Relaxed structures from a DFT study of these cases, among others:
- the reaction AlCl2* + F* + HCl(g) → AlCl3* + HF(g) at a top Al atom (originally bonded to 5 F) on α-AlF3(01-12) at its fivefold site
- the vacancy left by removing a top Al atom (originally bonded to 5 F) and 3 F on α-AlF3(01-12) at its fivefold site
- the reaction Al* + 3 F* + 3 HCl(g) → Al vacancy + AlCl3(g) + 3 HF(g) at a top Al atom (originally bonded to 5 F) on α-AlF3(01-12) at its fivefold site
- the reaction Al* + 3 F* → Al vacancy + AlF3(g) at a top Al atom (originally bonded to 5 F) on α-AlF3(01-12) at its fivefold site
- the reaction AlCl3* → Al vacancy + AlCl3(g) at a top Al atom (originally bonded to 5 F) on α-AlF3(01-12) at its fivefold site
- the etch reaction AlF3(s) + 3 HCl(g) → AlCl3(g) + 3 HF(g) of bulk AlF3 (R-3c)
- a top Al atom (originally bonded to 5 F) carrying 3 Cl (the surface has 3 F fewer) on α-AlF3(01-12) at its fivefold site
- the reaction Al* + 3 F* + 3 SiCl4(g) → Al vacancy + AlCl3(g) + 3 SiFCl3(g) at a top Al atom (originally bonded to 5 F) on α-AlF3(01-12) at its fivefold site

They can include metastable forms and reference structures, such as a clean host or a free molecule. Learned potentials proposed many of the starting structures, and made any amorphous part.

A slab (Al48Cl3F141), relaxed in r2SCAN+rVV10 with the first 56 atoms held:
192
Lattice="13.872 0 0 0.5614 13.8607 0 0 0 30" pbc="T T F"
F 6.68 0.451 6
F 13.616 0.451 6.001
F 3.353 3.916 6
F 10.285 3.914 6.001
F 6.958 7.379 6.001
F 13.898 7.383 6
F 3.633 10.847 6
F 10.57 10.849 6
F 1.965 0.369 7.363
F 8.901 0.369 7.363
F 3.991 1.794 7.396
F 10.927 1.794 7.397
F 5.574 3.834 7.363
F 12.509 3.834 7.362
F 0.663 5.26 7.395
F 7.6 5.259 7.396
F 2.246 7.3 7.363
F 9.181 7.299 7.362
F 4.272 8.725 7.396
F 11.207 8.725 7.395
F 5.854 10.765 7.363
F 12.791 10.765 7.363
F 0.944 12.19 7.396
F 7.88 12.19 7.396
Al 0.153 0.141 7.579
Al 7.089 0.141 7.579
Al 3.762 3.606 7.579
Al 10.697 3.606 7.58
Al 0.434 7.072 7.579
Al 7.37 7.071 7.579
Al 4.042 10.536 7.579
Al 10.978 10.537 7.579
Al 3.605 0.18 7.966
Al 10.541 0.18 7.967
Al 0.277 3.646 7.966
Al 7.214 3.645 7.967
Al 3.886 7.111 7.966
Al 10.822 7.111 7.965
Al 0.559 10.576 7.966
Al 7.494 10.576 7.966
F 6.93 1.913 8.076
F 13.866 1.913 8.076
F 2.002 3.298 8.083
F 8.938 3.297 8.086
F 3.603 5.378 8.076
F 10.539 5.378 8.075
F 5.611 6.763 8.085
F 12.546 6.763 8.082
F 7.211 8.843 8.075
F 14.147 8.843 8.077
F 2.283 10.227 8.084
F 9.219 10.228 8.083
F 3.883 12.308 8.076
F 10.819 12.308 8.077
F 5.891 13.693 8.084
F 12.827 13.693 8.084
F 4.094 3.357 9.449
F 0.82 6.804 9.418
F 4.421 10.266 9.421
F 11.362 10.288 9.435
F 1.093 13.731 9.424
F 8.044 13.714 9.411
F 11.062 3.356 9.452
F 7.734 6.825 9.455
F 3.286 0.595 9.613
F 10.214 0.587 9.609
F 6.89 4.069 9.606
F 13.856 4.084 9.608
F 3.594 7.514 9.625
F 10.503 7.581 9.6
F 7.188 10.98 9.62
F 14.112 11.001 9.618
F 9.048 4.067 10.826
F 11.255 5.514 10.812
F 5.466 0.583 10.853
F 12.396 0.583 10.892
F 0.687 2.012 10.901
F 7.628 1.992 10.859
F 2.111 4.055 10.941
F 5.748 7.527 10.94
F 12.686 7.56 10.853
F 7.882 8.935 10.936
F 0.952 8.951 10.888
F 2.406 11 10.872
F 9.356 10.99 10.901
F 4.562 12.402 10.867
F 11.495 12.421 10.95
F 4.268 5.463 10.97
Al 0.285 0.275 11.134
Al 7.217 0.268 11.113
Al 0.553 7.206 11.126
Al 4.16 10.669 11.135
Al 3.874 3.721 11.208
Al 10.795 3.79 11.246
Al 7.5 7.186 11.213
Al 11.101 10.668 11.152
Al 3.756 0.266 11.337
Al 10.668 0.314 11.32
Al 7.374 3.731 11.336
Al 0.389 3.751 11.333
Al 10.967 7.196 11.305
Al 0.701 10.676 11.347
Al 4.029 7.208 11.362
Al 7.63 10.663 11.352
F 5.606 3.338 11.533
F 3.48 2.006 11.621
F 10.415 2.029 11.605
F 12.558 3.388 11.584
F 7.105 5.484 11.624
F 14.031 5.515 11.621
F 2.263 6.895 11.608
F 9.235 6.879 11.611
F 3.761 8.982 11.603
F 10.73 8.974 11.634
F 5.872 10.356 11.624
F 12.819 10.359 11.628
F 7.386 12.431 11.596
F 14.324 12.437 11.628
F 2.559 13.791 11.611
F 9.494 13.797 11.626
F 6.922 0.722 12.85
F 13.847 0.739 12.876
F 10.549 4.231 12.86
F 14.103 7.659 12.872
F 10.806 11.125 12.93
F 3.828 11.155 12.87
F 3.486 4.093 12.965
F 11.41 6.971 13.033
F 7.259 7.606 12.981
F 4.757 13.84 13.049
F 11.042 0.108 13.107
F 7.818 3.429 13.06
F 0.702 3.503 13.128
F 4.401 6.996 13.073
F 1.086 10.394 13.078
F 8.036 10.412 13.065
F 5.731 4.374 13.719
F 2.175 0.633 14.307
F 4.371 2.149 14.344
F 2.394 7.653 14.349
F 8.164 12.53 14.311
F 9.385 7.599 14.406
F 4.549 9.129 14.422
F 12.936 11.025 14.401
F 5.995 11.092 14.393
F 1.274 12.519 14.421
Al 0.446 0.391 14.498
Al 7.293 0.39 14.493
F 1.076 5.608 14.467
F 7.764 5.568 14.459
Al 0.684 7.336 14.502
Al 4.255 10.852 14.516
F 9.048 0.552 14.65
Al 4.227 3.926 14.618
F 11.494 9.045 14.633
Al 11.209 10.789 14.569
Al 7.142 3.889 14.747
Al 7.614 7.342 14.722
Al 11.134 7.247 14.78
Al 10.865 0.304 14.859
Al 3.923 0.433 14.862
Al 0.804 3.806 14.881
Al 4.143 7.379 14.888
Al 0.847 10.772 14.906
Al 7.751 10.823 14.871
F 12.67 0.032 15.038
F 7.078 2.066 14.968
F 5.701 0.045 15.123
F 0.384 2.023 15.147
F 3.847 5.595 15.068
F 12.917 6.966 15.061
F 5.901 7.087 15.098
F 0.5 8.975 15.138
F 7.444 9.073 15.093
F 2.634 10.497 15.121
F 9.581 10.527 15.124
F 4.122 12.49 15.129
F 10.656 5.549 15.188
F 2.499 3.566 15.267
F 11.132 12.456 15.276
F 10.954 1.618 15.833
F 5.596 3.852 15.872
F 13.528 4.261 15.968
F 3.566 0.874 16.427
Cl 8.704 3.757 16.4
F 7.51 11.318 16.446
F 10.84 7.384 16.533
F 3.772 7.782 16.465
F 0.49 11.202 16.476
Al 9.959 5.721 16.83
Cl 8.082 6.929 17.014
Cl 10.914 5.097 18.561

A slab (Al48Cl3F141), relaxed in r2SCAN+rVV10 with the first 56 atoms held:
192
Lattice="13.872 0 0 0.5614 13.8607 0 0 0 30" pbc="T T F"
F 6.68 0.451 6
F 13.616 0.451 6.001
F 3.353 3.916 6
F 10.285 3.914 6.001
F 6.958 7.379 6.001
F 13.898 7.383 6
F 3.633 10.847 6
F 10.57 10.849 6
F 1.965 0.369 7.363
F 8.901 0.369 7.363
F 3.991 1.794 7.396
F 10.927 1.794 7.397
F 5.574 3.834 7.363
F 12.509 3.834 7.362
F 0.663 5.26 7.395
F 7.6 5.259 7.396
F 2.246 7.3 7.363
F 9.181 7.299 7.362
F 4.272 8.725 7.396
F 11.207 8.725 7.395
F 5.854 10.765 7.363
F 12.791 10.765 7.363
F 0.944 12.19 7.396
F 7.88 12.19 7.396
Al 0.153 0.141 7.579
Al 7.089 0.141 7.579
Al 3.762 3.606 7.579
Al 10.697 3.606 7.58
Al 0.434 7.072 7.579
Al 7.37 7.071 7.579
Al 4.042 10.536 7.579
Al 10.978 10.537 7.579
Al 3.605 0.18 7.966
Al 10.541 0.18 7.967
Al 0.277 3.646 7.966
Al 7.214 3.645 7.967
Al 3.886 7.111 7.966
Al 10.822 7.111 7.965
Al 0.559 10.576 7.966
Al 7.494 10.576 7.966
F 6.93 1.913 8.076
F 13.866 1.913 8.076
F 2.002 3.298 8.083
F 8.938 3.297 8.086
F 3.603 5.378 8.076
F 10.539 5.378 8.075
F 5.611 6.763 8.085
F 12.546 6.763 8.082
F 7.211 8.843 8.075
F 14.147 8.843 8.077
F 2.283 10.227 8.084
F 9.219 10.228 8.083
F 3.883 12.308 8.076
F 10.819 12.308 8.077
F 5.891 13.693 8.084
F 12.827 13.693 8.084
F 4.143 3.339 9.424
F 0.816 6.802 9.42
F 7.746 6.801 9.423
F 4.422 10.27 9.425
F 11.362 10.261 9.41
F 1.086 13.734 9.429
F 8.028 13.741 9.424
F 11.046 3.366 9.456
F 3.308 0.6 9.62
F 10.248 0.598 9.62
F 6.912 4.062 9.625
F 13.827 4.074 9.605
F 3.574 7.532 9.616
F 10.507 7.535 9.611
F 7.174 11.002 9.611
F 14.124 10.993 9.617
F 2.123 4.049 10.838
F 11.503 12.404 10.831
F 5.468 0.606 10.895
F 12.398 0.591 10.947
F 0.661 2.007 10.889
F 7.606 2.023 10.91
F 9.056 4.083 10.932
F 4.271 5.474 10.897
F 11.209 5.491 10.9
F 5.737 7.528 10.871
F 12.681 7.532 10.875
F 0.952 8.936 10.885
F 7.88 8.945 10.872
F 2.417 10.987 10.882
F 9.344 10.998 10.857
F 4.575 12.411 10.891
Al 0.286 0.26 11.15
Al 7.217 0.276 11.142
Al 3.87 3.737 11.142
Al 0.557 7.2 11.136
Al 7.488 7.207 11.139
Al 4.169 10.671 11.142
Al 11.099 10.679 11.119
Al 10.797 3.761 11.215
Al 0.409 3.742 11.32
Al 4.028 7.209 11.349
Al 10.958 7.219 11.34
Al 7.635 10.674 11.34
Al 3.759 0.278 11.363
Al 10.679 0.258 11.369
Al 7.347 3.751 11.378
Al 0.701 10.663 11.35
F 3.491 2.04 11.619
F 10.395 2.034 11.601
F 5.588 3.422 11.618
F 12.532 3.427 11.586
F 7.087 5.515 11.625
F 14.059 5.501 11.604
F 2.277 6.882 11.607
F 9.201 6.896 11.609
F 3.779 8.971 11.619
F 10.7 8.987 11.586
F 5.883 10.344 11.61
F 12.815 10.349 11.608
F 7.38 12.436 11.61
F 14.329 12.422 11.615
F 2.572 13.801 11.604
F 9.488 13.797 11.602
F 10.788 11.178 12.847
F 0.045 0.694 12.894
F 6.949 0.731 12.886
F 3.477 4.187 12.881
F 14.135 7.628 12.89
F 7.171 7.671 12.879
F 3.873 11.145 12.879
F 0.87 3.483 13.041
F 10.487 4.32 12.975
F 11.358 6.979 13.046
F 4.16 0.038 13.091
F 7.763 3.514 13.113
F 4.431 6.925 13.064
F 1.097 10.36 13.062
F 8.029 10.382 13.052
F 11.569 13.664 13.081
F 12.807 4.579 13.951
Cl 11.67 2.128 14.091
F 5.645 4.132 14.199
F 11.564 9.124 14.172
F 2.421 7.6 14.343
F 1.333 12.493 14.319
F 9.326 7.629 14.378
F 4.587 9.075 14.382
F 6.042 11.032 14.422
F 12.979 11.059 14.413
F 8.189 12.526 14.353
Al 0.438 0.357 14.542
Al 7.343 0.402 14.536
F 2.177 0.585 14.481
F 4.208 2.176 14.515
Al 3.922 3.907 14.532
F 7.854 5.63 14.507
Al 0.685 7.4 14.55
Al 7.589 7.374 14.529
Al 4.301 10.808 14.521
Al 11.233 10.806 14.475
F 9.09 0.592 14.589
Al 11.194 4.189 14.651
F 0.997 5.663 14.709
Al 0.469 3.887 14.794
Al 11.123 7.514 14.848
Al 7.323 3.894 14.916
Al 4.169 7.347 14.891
Al 0.886 10.815 14.897
Al 7.813 10.794 14.889
Al 10.882 0.237 15.005
Al 3.925 0.381 14.964
F 9.608 10.43 15.024
F 5.718 0.063 15.107
F 0.377 2.045 15.085
F 7.11 2.067 15.068
F 3.851 5.546 15.141
F 5.957 7.051 15.107
F 12.916 7.15 15.096
F 2.681 10.468 15.094
F 2.265 3.645 15.178
F 10.838 5.801 15.18
F 0.584 9.033 15.167
F 7.46 9.009 15.152
F 4.182 12.44 15.152
F 11.078 12.365 15.238
F 13.298 13.752 15.158
Cl 9.433 3.52 15.865
F 6.679 4.259 16.415
F 10.867 8.148 16.369
F 3.82 7.778 16.459
F 0.612 11.292 16.464
F 7.577 11.257 16.467
F 10.71 0.715 16.578
F 3.661 0.764 16.559
Cl 13.025 4.096 16.584

A slab (Al48Cl3F141), relaxed in r2SCAN+rVV10 with the first 56 atoms held:
192
Lattice="13.872 0 0 0.5614 13.8607 0 0 0 30" pbc="T T F"
F 6.68 0.451 6
F 13.616 0.451 6.001
F 3.353 3.916 6
F 10.285 3.914 6.001
F 6.958 7.379 6.001
F 13.898 7.383 6
F 3.633 10.847 6
F 10.57 10.849 6
F 1.965 0.369 7.363
F 8.901 0.369 7.363
F 3.991 1.794 7.396
F 10.927 1.794 7.397
F 5.574 3.834 7.363
F 12.509 3.834 7.362
F 0.663 5.26 7.395
F 7.6 5.259 7.396
F 2.246 7.3 7.363
F 9.181 7.299 7.362
F 4.272 8.725 7.396
F 11.207 8.725 7.395
F 5.854 10.765 7.363
F 12.791 10.765 7.363
F 0.944 12.19 7.396
F 7.88 12.19 7.396
Al 0.153 0.141 7.579
Al 7.089 0.141 7.579
Al 3.762 3.606 7.579
Al 10.697 3.606 7.58
Al 0.434 7.072 7.579
Al 7.37 7.071 7.579
Al 4.042 10.536 7.579
Al 10.978 10.537 7.579
Al 3.605 0.18 7.966
Al 10.541 0.18 7.967
Al 0.277 3.646 7.966
Al 7.214 3.645 7.967
Al 3.886 7.111 7.966
Al 10.822 7.111 7.965
Al 0.559 10.576 7.966
Al 7.494 10.576 7.966
F 6.93 1.913 8.076
F 13.866 1.913 8.076
F 2.002 3.298 8.083
F 8.938 3.297 8.086
F 3.603 5.378 8.076
F 10.539 5.378 8.075
F 5.611 6.763 8.085
F 12.546 6.763 8.082
F 7.211 8.843 8.075
F 14.147 8.843 8.077
F 2.283 10.227 8.084
F 9.219 10.228 8.083
F 3.883 12.308 8.076
F 10.819 12.308 8.077
F 5.891 13.693 8.084
F 12.827 13.693 8.084
F 4.138 3.332 9.431
F 11.078 3.354 9.447
F 0.823 6.802 9.422
F 7.748 6.791 9.412
F 4.421 10.267 9.424
F 11.365 10.285 9.426
F 1.091 13.737 9.43
F 8.024 13.724 9.422
F 3.301 0.602 9.621
F 10.244 0.575 9.631
F 6.823 4.073 9.594
F 13.856 4.081 9.613
F 3.579 7.53 9.618
F 10.514 7.57 9.607
F 7.175 11 9.611
F 14.127 11.001 9.618
F 9.022 4.047 10.731
F 11.264 5.521 10.77
F 7.878 8.936 10.848
F 5.459 0.584 10.904
F 12.392 0.588 10.931
F 0.67 2.017 10.888
F 7.577 2 10.864
F 2.142 4.055 10.909
F 4.28 5.471 10.897
F 5.745 7.515 10.874
F 12.695 7.552 10.889
F 0.97 8.945 10.881
F 2.42 10.992 10.878
F 9.348 10.984 10.876
F 4.557 12.407 10.893
F 11.496 12.42 10.937
Al 0.27 0.277 11.143
Al 7.216 0.258 11.138
Al 3.893 3.733 11.145
Al 0.562 7.208 11.132
Al 7.506 7.196 11.123
Al 4.166 10.665 11.139
Al 11.104 10.671 11.143
Al 10.788 3.807 11.218
Al 0.398 3.75 11.337
Al 7.372 3.745 11.276
Al 4.035 7.206 11.348
Al 10.974 7.185 11.344
Al 7.636 10.657 11.335
Al 3.746 0.273 11.356
Al 10.675 0.303 11.41
Al 0.705 10.671 11.35
F 3.51 2.039 11.633
F 10.42 2.053 11.618
F 5.615 3.426 11.634
F 12.549 3.442 11.639
F 7.11 5.497 11.602
F 14.065 5.514 11.627
F 2.285 6.885 11.615
F 9.212 6.893 11.598
F 3.785 8.967 11.623
F 10.725 8.967 11.612
F 5.879 10.343 11.606
F 12.828 10.35 11.614
F 7.384 12.419 11.608
F 14.339 12.434 11.627
F 2.556 13.823 11.621
F 9.48 13.811 11.627
F 10.368 4.393 12.754
F 6.939 0.712 12.891
F 13.849 0.748 12.884
F 3.634 4.193 12.917
F 7.187 7.674 12.861
F 14.145 7.665 12.879
F 3.859 11.129 12.883
F 10.787 11.13 12.879
F 7.758 3.429 13.017
F 8.008 10.323 13.043
F 4.135 0.001 13.088
F 0.881 3.484 13.061
F 4.442 6.926 13.071
F 11.356 6.917 13.072
F 1.123 10.385 13.066
F 10.981 0.035 13.175
F 7.755 5.559 14.288
F 11.506 9.02 14.296
F 8.047 12.448 14.28
F 2.117 0.622 14.438
F 4.268 2.137 14.402
F 2.432 7.594 14.378
F 4.547 9.058 14.427
F 5.997 10.978 14.43
F 12.97 10.961 14.363
F 1.218 12.53 14.393
Al 7.288 0.318 14.539
Al 0.372 0.401 14.521
F 12.796 4.229 14.483
F 1.062 5.614 14.495
Al 7.589 7.309 14.497
Al 0.698 7.359 14.517
F 9.329 7.449 14.484
Al 11.222 10.726 14.5
Al 4.262 10.798 14.529
Al 3.985 3.86 14.567
Cl 10.743 2.495 14.715
Al 7.508 3.804 14.73
F 5.742 4.059 14.75
F 8.996 0.349 14.788
Al 0.62 3.861 14.824
Al 3.876 0.378 14.918
Al 4.171 7.327 14.9
Al 11.13 7.31 14.889
Al 7.779 10.736 14.875
Al 0.839 10.784 14.899
F 7.225 2.032 15.017
F 9.575 10.421 15.04
F 5.674 0.084 15.146
F 12.637 0.102 15.129
F 0.272 2.078 15.1
F 3.844 5.518 15.118
F 5.967 7 15.116
F 12.959 7.001 15.084
F 7.471 8.947 15.124
F 2.642 10.488 15.112
F 4.146 12.447 15.144
Al 10.8 0.244 15.153
F 2.367 3.539 15.183
F 0.564 8.984 15.152
F 11.154 12.308 15.21
F 10.896 5.571 15.315
Al 11.669 4.137 15.974
F 8.241 4.039 16.176
F 10.933 7.903 16.438
F 7.528 11.211 16.45
F 3.588 0.844 16.489
F 3.857 7.693 16.492
F 0.528 11.223 16.47
F 10.684 0.422 16.794
Cl 13.868 4.314 16.935
Cl 10.819 3.867 17.86

A slab (Al48Cl3F141), relaxed in r2SCAN+rVV10 with the first 56 atoms held:
192
Lattice="13.872 0 0 0.5614 13.8607 0 0 0 30" pbc="T T F"
F 6.68 0.451 6
F 13.616 0.451 6.001
F 3.353 3.916 6
F 10.285 3.914 6.001
F 6.958 7.379 6.001
F 13.898 7.383 6
F 3.633 10.847 6
F 10.57 10.849 6
F 1.965 0.369 7.363
F 8.901 0.369 7.363
F 3.991 1.794 7.396
F 10.927 1.794 7.397
F 5.574 3.834 7.363
F 12.509 3.834 7.362
F 0.663 5.26 7.395
F 7.6 5.259 7.396
F 2.246 7.3 7.363
F 9.181 7.299 7.362
F 4.272 8.725 7.396
F 11.207 8.725 7.395
F 5.854 10.765 7.363
F 12.791 10.765 7.363
F 0.944 12.19 7.396
F 7.88 12.19 7.396
Al 0.153 0.141 7.579
Al 7.089 0.141 7.579
Al 3.762 3.606 7.579
Al 10.697 3.606 7.58
Al 0.434 7.072 7.579
Al 7.37 7.071 7.579
Al 4.042 10.536 7.579
Al 10.978 10.537 7.579
Al 3.605 0.18 7.966
Al 10.541 0.18 7.967
Al 0.277 3.646 7.966
Al 7.214 3.645 7.967
Al 3.886 7.111 7.966
Al 10.822 7.111 7.965
Al 0.559 10.576 7.966
Al 7.494 10.576 7.966
F 6.93 1.913 8.076
F 13.866 1.913 8.076
F 2.002 3.298 8.083
F 8.938 3.297 8.086
F 3.603 5.378 8.076
F 10.539 5.378 8.075
F 5.611 6.763 8.085
F 12.546 6.763 8.082
F 7.211 8.843 8.075
F 14.147 8.843 8.077
F 2.283 10.227 8.084
F 9.219 10.228 8.083
F 3.883 12.308 8.076
F 10.819 12.308 8.077
F 5.891 13.693 8.084
F 12.827 13.693 8.084
F 11.067 3.357 9.445
F 0.818 6.809 9.421
F 7.737 6.815 9.45
F 4.421 10.263 9.419
F 11.363 10.281 9.429
F 1.092 13.736 9.423
F 8.039 13.708 9.41
F 4.096 3.368 9.496
F 3.293 0.594 9.617
F 10.201 0.611 9.598
F 6.842 4.084 9.591
F 13.881 4.087 9.612
F 3.593 7.504 9.626
F 10.507 7.584 9.601
F 7.188 10.987 9.619
F 14.114 11 9.617
F 7.607 1.993 10.815
F 9.045 4.075 10.763
F 11.247 5.517 10.811
F 5.466 0.577 10.864
F 12.392 0.596 10.872
F 0.676 2.018 10.911
F 5.75 7.517 10.925
F 12.685 7.566 10.862
F 7.886 8.937 10.915
F 0.949 8.955 10.891
F 2.408 10.998 10.878
F 9.355 10.99 10.892
F 4.557 12.395 10.866
F 11.493 12.433 10.894
F 2.122 4.051 11.04
F 4.268 5.459 10.988
Al 0.279 0.279 11.135
Al 7.212 0.264 11.114
Al 0.554 7.211 11.132
Al 4.163 10.662 11.135
Al 11.102 10.68 11.139
Al 10.785 3.798 11.237
Al 7.5 7.192 11.2
Al 10.666 0.32 11.297
Al 3.892 3.722 11.286
Al 7.375 3.736 11.265
Al 0.38 3.757 11.34
Al 10.969 7.202 11.312
Al 3.753 0.259 11.351
Al 4.03 7.201 11.368
Al 0.701 10.68 11.35
Al 7.633 10.661 11.352
F 3.505 2 11.644
F 10.404 2.037 11.6
F 5.646 3.387 11.635
F 12.536 3.406 11.573
F 7.118 5.478 11.626
F 14.021 5.522 11.618
F 2.263 6.897 11.615
F 9.233 6.884 11.604
F 3.766 8.974 11.596
F 10.731 8.984 11.639
F 5.879 10.35 11.619
F 12.815 10.372 11.627
F 7.391 12.429 11.606
F 14.317 12.441 11.62
F 2.551 13.799 11.61
F 9.493 13.807 11.615
F 6.935 0.738 12.856
F 13.813 0.725 12.879
F 10.487 4.238 12.852
F 14.112 7.665 12.88
F 3.848 11.122 12.872
F 10.812 11.21 12.893
F 7.898 3.373 12.956
F 11.413 6.921 13.034
F 7.25 7.63 12.955
F 11.049 0.091 13.069
F 0.623 3.504 13.125
F 3.637 4.082 13.053
F 4.418 6.987 13.072
F 1.077 10.401 13.081
F 8.042 10.395 13.066
F 4.746 13.799 13.052
F 7.947 5.555 14.248
F 2.136 0.629 14.29
F 4.28 2.076 14.349
F 5.837 4.203 14.28
F 9.419 7.676 14.304
F 8.129 12.522 14.322
F 2.4 7.636 14.402
F 4.579 9.082 14.415
F 11.552 9.11 14.36
F 6.018 11.041 14.429
F 12.954 11.088 14.432
F 1.271 12.519 14.425
Al 0.42 0.387 14.505
Al 7.277 0.386 14.506
F 0.993 5.616 14.505
Al 0.686 7.353 14.516
Al 4.274 10.802 14.517
Al 11.229 10.841 14.519
F 9.04 0.525 14.646
Al 7.493 3.86 14.597
Al 7.667 7.316 14.669
Al 10.866 0.328 14.807
Al 11.144 7.378 14.753
Al 3.88 0.404 14.882
Al 0.644 3.809 14.867
Al 4.104 3.823 14.859
Al 4.186 7.321 14.9
Al 0.866 10.783 14.919
Al 7.774 10.789 14.883
F 7.175 2.1 14.978
F 3.803 5.587 15.049
F 12.643 0.011 15.061
F 0.291 2.012 15.149
F 5.977 6.989 15.077
F 12.893 7.03 15.069
F 0.496 8.995 15.141
F 7.488 9.027 15.129
F 2.646 10.463 15.107
F 9.619 10.52 15.085
F 4.137 12.445 15.101
F 5.695 0.09 15.154
F 2.309 3.551 15.238
F 11.115 12.491 15.26
F 10.614 5.778 15.436
F 10.962 1.781 15.566
F 13.263 4.256 15.835
F 4.699 3.571 16.4
F 8.219 6.825 16.363
F 3.447 0.73 16.451
Cl 8.603 3.898 16.488
F 3.887 7.776 16.477
F 0.541 11.21 16.495
F 7.578 11.278 16.464
Al 9.663 5.988 16.936
Cl 10.806 8.048 16.933
Cl 10.052 5.465 18.906
